Relaxed structures: Fm-3m Ag(100) on P4/nmm BaHfN2(001)

2 cells of Ag(100) on 1 of BaHfN2(001), with [010] along [100]; the film is strained by +1.0% and +1.0% in the plane and −1.4% along its normal. The learned potential PET-MAD placed the film on the substrate, for up to three pairs of terminations. DFT then relaxed up to 6 Å on each side of the interface, with the rest of the substrate held and the rest of the film rigid, and the same atoms of each slab alone.

The strained slab of Fm-3m Ag(100) alone (Ag12), relaxed in r2SCAN+rVV10:
12
Lattice="4.1228 0 0 0 4.1228 0 0 0 23.04" pbc="T T F"
Ag 2.045 0.04 6.533
Ag 4.106 2.101 6.533
Ag 4.106 0.039 8.516
Ag 2.045 2.101 8.516
Ag 2.046 0.039 10.512
Ag 4.107 2.1 10.512
Ag 4.108 0.039 12.527
Ag 2.047 2.1 12.527
Ag 2.043 0.037 14.55
Ag 4.104 2.098 14.55
Ag 4.104 0.039 16.526
Ag 2.042 2.1 16.526
